Relaxed structures from a DFT study of the aqueous equilibrium C3H5O3⁻ ⇌ C3H4O3²⁻ + H⁺; ligand, in any protonation state: L-lactate

They can include metastable forms and fragments. Learned potentials proposed many of the starting structures.

A dissolved species (3 C, 4 H and 3 O atoms, charge -2, singlet), relaxed in B3LYP-D4 in a continuum of water:
10
pbc="F F F"
O 0.674 0.031 1.753
C 0.205 0.374 0.501
C 0.847 -0.476 -0.623
C -1.342 0.267 0.327
O -1.866 0.931 -0.621
O -1.998 -0.481 1.107
H 0.427 1.441 0.247
H 0.505 -0.176 -1.627
H 1.944 -0.368 -0.587
H 0.605 -1.544 -0.477

A dissolved species with 12 outer waters (3 C, 28 H and 15 O atoms, charge -2, singlet), relaxed in B3LYP-D4 in a continuum of water:
46
pbc="F F F"
O -0.579 0.687 -0.482
C -0.916 -0.661 -0.561
C -0.569 -1.254 -1.94
C -0.242 -1.526 0.527
O 0.728 -1.059 1.187
O -0.694 -2.7 0.698
H -2.006 -0.805 -0.402
H -0.879 -2.306 -2.022
H 0.517 -1.193 -2.12
H -1.083 -0.678 -2.725
O 1.178 -4.591 1.459
H 1.882 -4.008 1.811
H 0.474 -3.946 1.206
O -2.772 3.749 0.788
H -2.356 4.62 0.865
H -2.128 3.116 1.215
O 2.545 0.893 0.806
H 2.358 1.275 -0.087
H 1.824 0.216 0.913
O 1.558 1.609 -1.634
H 0.722 1.194 -1.226
H 1.257 2.499 -1.91
O -3.032 -3.576 -0.265
H -3.007 -4.529 -0.094
H -2.153 -3.231 0.059
O -1.101 1.876 1.765
H -0.881 1.373 0.904
H -0.237 2.212 2.085
O 1.499 2.718 2.566
H 1.95 2.106 1.929
H 1.707 3.608 2.247
O 0.175 3.991 -2.415
H -0.654 3.508 -2.148
H 0.258 4.715 -1.777
O -1.995 2.521 -1.671
H -1.489 1.749 -1.244
H -2.368 3.006 -0.905
O 4.659 -0.816 1.141
H 3.962 -0.129 0.981
H 5.293 -0.393 1.739
O 2.722 -2.419 2.47
H 1.946 -1.952 2.073
H 3.491 -1.971 2.055
O -3.633 -2.967 -2.884
H -4.518 -3.332 -3.026
H -3.414 -3.2 -1.949

A dissolved species with 12 outer waters (3 C, 28 H and 15 O atoms, charge -2, singlet), relaxed in B3LYP-D4 in a continuum of water:
46
pbc="F F F"
O -0.407 1.067 -0.121
C -0.693 -0.256 0.211
C -2.147 -0.631 -0.126
C 0.243 -1.274 -0.477
O 0.84 -0.951 -1.543
O 0.341 -2.418 0.063
H -0.549 -0.422 1.297
H -2.382 -1.661 0.183
H -2.327 -0.539 -1.209
H -2.833 0.053 0.398
O 2.268 -2.554 -3.184
H 1.732 -1.972 -2.581
H 1.737 -2.632 -3.991
O -0.306 -0.409 4.094
H 0.278 0.342 3.805
H -0.106 -0.534 5.033
O 1.532 1.179 -3.102
H 1.754 0.734 -3.933
H 1.256 0.449 -2.493
O -0.176 -2.871 2.729
H -0.196 -1.996 3.175
H -0.03 -2.666 1.775
O 1.583 -4.448 -1.218
H 1.926 -3.976 -2.007
H 1.132 -3.716 -0.717
O -1.752 4.514 -1.379
H -1.441 3.684 -1.832
H -0.982 5.103 -1.378
O -1.815 2.945 1.016
H -1.853 3.593 0.282
H -1.288 2.172 0.62
O 1.244 1.697 3.343
H 1.548 1.647 2.401
H 0.624 2.464 3.354
O -0.585 3.782 3.245
H -1.041 3.528 2.393
H -0.145 4.623 3.055
O 1.956 1.587 0.697
H 1.01 1.404 0.325
H 2.188 2.474 0.385
O -1.07 2.106 -2.395
H -0.245 1.974 -2.901
H -0.854 1.64 -1.514
O -0.37 -6.194 -2.01
H 0.351 -5.576 -1.727
H 0.052 -7.065 -2.041

A dissolved species with 12 outer waters (3 C, 28 H and 15 O atoms, charge -2, singlet), relaxed in B3LYP-D4 in a continuum of water:
46
pbc="F F F"
O -0.552 1.474 -0.259
C -0.712 0.176 -0.752
C -0.558 0.127 -2.281
C 0.262 -0.846 -0.126
O 1.325 -0.448 0.424
O -0.061 -2.07 -0.221
H -1.723 -0.206 -0.504
H -0.75 -0.882 -2.675
H 0.458 0.432 -2.578
H -1.277 0.822 -2.744
O 3.721 -1.775 0.204
H 2.826 -1.376 0.331
H 4.119 -1.237 -0.515
O -3.143 2.908 2.397
H -2.982 3.811 2.709
H -2.259 2.459 2.439
O -4.417 0.756 -1.551
H -3.881 1.483 -1.136
H -5.211 1.197 -1.884
O -2.863 2.703 -0.44
H -3.088 2.846 0.503
H -1.959 2.247 -0.402
O 3.236 -4.505 0.236
H 2.352 -4.45 0.665
H 3.492 -3.558 0.146
O 0.71 -4.076 1.385
H 0.805 -3.723 2.282
H 0.464 -3.289 0.826
O 4.603 0.049 -1.77
H 5.504 0.374 -1.626
H 4.014 0.72 -1.333
O -0.8 1.539 2.255
H 0.006 1.918 2.635
H -0.652 1.518 1.22
O 2.896 1.644 -0.394
H 2.307 2.286 -0.855
H 2.272 0.947 -0.074
O 0.9 3.175 -1.555
H 0.299 2.509 -1.065
H 0.748 4.025 -1.117
O -1.104 -1.085 3.01
H -0.994 -0.134 2.761
H -1.686 -1.069 3.783
O -2.496 -2.967 -1.014
H -2.538 -3.844 -0.607
H -1.614 -2.605 -0.736
